Relaxed structures: Fm-3m SrS(100) on R-3m CsICl2(12-32)

8 cells of SrS(100) on 2 of CsICl2(12-32), with [01-1] along [2-201]; the film is strained by +1.8% and −4.0% in the plane and +0.6% along its normal. The learned potential PET-MAD placed the film on the substrate, for up to three pairs of terminations. DFT then relaxed up to 6 Å on each side of the interface, with the rest of the substrate held and the rest of the film rigid, and the same atoms of each slab alone.

The interface (40 Cl, 20 Cs, 20 I, 48 S and 48 Sr atoms), relaxed in r2SCAN+rVV10:
176
Lattice="8.2779 0 0 3.3555 17.1558 0 0 0 50.4" pbc="T T F"
Cl 5.348 4.786 6.766
Cl 2.887 13.364 6.766
I 4.004 6.817 7.488
I 9.821 15.395 7.488
Cs 8.138 6.771 7.851
Cs 5.677 15.349 7.851
Cl 5.125 0.281 8.311
Cl 2.664 8.859 8.311
Cl 0.815 1.179 8.696
Cl 6.631 9.757 8.696
I 7.766 3.172 9.53
I 5.305 11.75 9.53
Cs 3.674 3.181 9.64
Cs 9.49 11.758 9.64
Cl 6.451 5.209 10.416
Cl 3.99 13.787 10.416
Cl 1.817 6.065 10.753
Cl 7.634 14.643 10.753
Cs 4.678 8.162 11.497
Cs 10.494 16.74 11.497
I 8.835 8.143 11.573
I 6.373 16.721 11.573
Cl 1.762 1.639 12.367
Cl 7.579 10.217 12.367
Cl 5.398 2.466 12.69
Cl 2.936 11.044 12.69
I 4.139 4.534 13.497
Cs 8.278 4.534 13.497
Cs 5.817 13.112 13.497
I 9.956 13.112 13.497
Cl 2.88 6.602 14.303
Cl 8.697 15.18 14.303
Cl 6.516 7.429 14.626
Cl 4.055 16.007 14.626
Cs 3.58 0.919 15.433
I 7.719 0.919 15.433
I 5.257 9.497 15.433
Cs 9.396 9.497 15.433
Cl 6.46 2.987 16.24
Cl 3.999 11.565 16.24
Cl 1.818 3.814 16.563
Cl 7.634 12.392 16.563
Cs 4.698 5.882 17.37
I 8.837 5.882 17.37
I 6.376 14.46 17.37
Cs 10.515 14.46 17.37
Cl 7.579 7.95 18.177
Cl 5.117 16.528 18.177
Cl 5.397 0.199 18.499
Cl 2.936 8.777 18.499
I 4.139 2.267 19.306
Cs 8.278 2.267 19.306
Cs 5.817 10.845 19.306
I 9.956 10.845 19.306
Cl 2.88 4.335 20.113
Cl 8.697 12.913 20.113
Cl 4.135 13.685 20.544
Cl 6.651 5.069 20.574
I 5.316 7.152 21.284
Cs 9.41 7.248 21.278
I 11.103 15.749 21.336
Cs 6.93 15.833 21.284
Cl 4.032 9.229 21.967
Cl 6.479 0.672 22.072
Cl 7.509 10.311 22.312
Cl 1.772 1.613 22.358
Cs 10.512 12.026 23.14
Cs 4.762 3.489 23.222
I 6.168 12.063 23.715
I 8.852 3.485 23.755
Cs 6.107 8.352 24.962
Cl 4.723 13.681 25.037
Cl 7.614 5.23 25.109
Cs 3.513 16.858 25.141
Cl 3.639 5.963 25.196
I 2.118 8.059 25.154
I 7.839 16.446 25.213
Cl 9.154 14.22 25.267
Cl 8.958 10.13 25.519
Cl 3.298 1.517 25.614
S 6.377 7.707 28.372
Sr 8.2 14.11 28.42
S 10.196 16.288 28.437
Sr 4.573 1.26 28.488
S 2.415 3.426 28.542
S 6.567 3.378 28.48
Sr 4.387 5.539 28.489
Sr 8.551 5.528 28.476
S 6.219 11.937 28.483
Sr 4.066 14.066 28.54
S 5.939 16.266 28.521
Sr 8.395 9.846 28.57
S 10.362 11.976 28.554
Sr 0.479 1.301 28.704
S 2.254 7.677 28.657
Sr 4.191 9.848 28.651
S 4.611 1.245 31.502
Sr 2.452 3.413 31.532
Sr 6.566 3.403 31.511
S 4.429 5.543 31.51
S 8.538 5.537 31.505
Sr 6.398 7.676 31.502
S 8.357 9.827 31.541
Sr 6.21 11.98 31.514
Sr 10.327 11.983 31.534
S 4.033 14.112 31.522
S 8.173 14.123 31.48
Sr 6.01 16.248 31.516
Sr 10.136 16.255 31.497
S 0.473 1.257 31.576
Sr 2.248 7.67 31.565
S 4.235 9.827 31.556
Sr 0.476 1.25 34.542
Sr 4.615 1.25 34.542
S 2.448 3.394 34.542
S 6.587 3.394 34.542
Sr 4.42 5.539 34.542
Sr 8.559 5.539 34.542
S 2.252 7.683 34.542
S 6.391 7.683 34.542
Sr 4.224 9.828 34.542
Sr 8.363 9.828 34.542
S 6.195 11.972 34.542
S 10.334 11.972 34.542
Sr 4.028 14.117 34.542
Sr 8.167 14.117 34.542
S 5.999 16.261 34.542
S 10.138 16.261 34.542
S 0.476 1.25 37.572
S 4.615 1.25 37.572
Sr 2.448 3.394 37.572
Sr 6.587 3.394 37.572
S 4.42 5.539 37.572
S 8.559 5.539 37.572
Sr 2.252 7.683 37.572
Sr 6.391 7.683 37.572
S 4.224 9.828 37.572
S 8.363 9.828 37.572
Sr 6.195 11.972 37.572
Sr 10.334 11.972 37.572
S 4.028 14.117 37.572
S 8.167 14.117 37.572
Sr 5.999 16.261 37.572
Sr 10.138 16.261 37.572
Sr 0.48 1.253 40.602
Sr 4.619 1.253 40.602
S 2.452 3.401 40.585
S 6.591 3.401 40.585
Sr 4.423 5.542 40.602
Sr 8.562 5.542 40.602
S 2.256 7.69 40.585
S 6.395 7.69 40.585
Sr 4.227 9.831 40.602
Sr 8.366 9.831 40.602
S 6.2 11.979 40.585
S 10.338 11.979 40.585
Sr 4.032 14.12 40.602
Sr 8.171 14.12 40.602
S 6.004 16.267 40.585
S 10.143 16.267 40.585
S 0.482 1.254 43.6
S 4.621 1.254 43.6
Sr 2.453 3.398 43.556
Sr 6.592 3.398 43.556
S 4.425 5.543 43.6
S 8.564 5.543 43.6
Sr 2.258 7.687 43.556
Sr 6.396 7.687 43.556
S 4.229 9.832 43.6
S 8.368 9.832 43.6
Sr 6.201 11.976 43.556
Sr 10.339 11.976 43.556
S 4.033 14.121 43.6
S 8.172 14.121 43.6
Sr 6.005 16.265 43.556
Sr 10.144 16.265 43.556

The strained slab of Fm-3m SrS(100) alone (48 S and 48 Sr atoms), relaxed in r2SCAN+rVV10:
96
Lattice="8.2779 0 0 3.3555 17.1558 0 0 0 28.8" pbc="T T F"
Sr 0.481 1.242 6.902
Sr 4.619 1.239 6.902
S 2.45 3.387 6.857
S 6.589 3.388 6.857
Sr 4.423 5.529 6.902
Sr 8.561 5.531 6.902
S 2.254 7.677 6.859
S 6.394 7.676 6.854
Sr 4.227 9.821 6.903
Sr 8.365 9.82 6.904
S 6.197 11.966 6.855
S 10.338 11.964 6.856
Sr 4.034 14.108 6.905
Sr 8.169 14.108 6.904
S 6.004 16.254 6.855
S 10.141 16.254 6.856
S 0.473 1.242 9.874
S 4.615 1.242 9.874
Sr 2.447 3.384 9.854
Sr 6.585 3.387 9.856
S 4.417 5.531 9.874
S 8.555 5.533 9.874
Sr 2.253 7.674 9.856
Sr 6.392 7.674 9.855
S 4.223 9.821 9.873
S 8.361 9.822 9.875
Sr 6.197 11.963 9.858
Sr 10.335 11.963 9.855
S 4.028 14.108 9.875
S 8.166 14.109 9.874
Sr 5.999 16.253 9.857
Sr 10.137 16.254 9.857
Sr 0.475 1.24 12.889
Sr 4.614 1.24 12.889
S 2.447 3.384 12.889
S 6.586 3.384 12.889
Sr 4.418 5.529 12.889
Sr 8.557 5.529 12.889
S 2.251 7.673 12.889
S 6.39 7.673 12.889
Sr 4.223 9.818 12.889
Sr 8.361 9.818 12.889
S 6.194 11.962 12.889
S 10.333 11.962 12.889
Sr 4.027 14.107 12.889
Sr 8.165 14.107 12.889
S 5.998 16.251 12.889
S 10.137 16.251 12.889
S 0.475 1.24 15.918
S 4.614 1.24 15.918
Sr 2.447 3.384 15.918
Sr 6.586 3.384 15.918
S 4.418 5.529 15.918
S 8.557 5.529 15.918
Sr 2.251 7.673 15.918
Sr 6.39 7.673 15.918
S 4.223 9.818 15.918
S 8.361 9.818 15.918
Sr 6.194 11.962 15.918
Sr 10.333 11.962 15.918
S 4.027 14.107 15.918
S 8.165 14.107 15.918
Sr 5.998 16.251 15.918
Sr 10.137 16.251 15.918
Sr 0.479 1.243 18.948
Sr 4.618 1.243 18.948
S 2.451 3.39 18.931
S 6.59 3.39 18.931
Sr 4.422 5.532 18.948
Sr 8.561 5.532 18.948
S 2.255 7.679 18.931
S 6.394 7.679 18.931
Sr 4.226 9.821 18.948
Sr 8.365 9.821 18.948
S 6.198 11.968 18.931
S 10.337 11.968 18.931
Sr 4.03 14.11 18.948
Sr 8.169 14.11 18.948
S 6.002 16.257 18.931
S 10.141 16.257 18.931
S 0.481 1.244 21.946
S 4.62 1.244 21.946
Sr 2.452 3.388 21.902
Sr 6.591 3.388 21.902
S 4.424 5.533 21.946
S 8.563 5.533 21.946
Sr 2.256 7.677 21.902
Sr 6.395 7.677 21.902
S 4.228 9.822 21.946
S 8.367 9.822 21.946
Sr 6.199 11.966 21.902
Sr 10.338 11.966 21.902
S 4.032 14.111 21.946
S 8.171 14.111 21.946
Sr 6.003 16.255 21.902
Sr 10.142 16.255 21.902
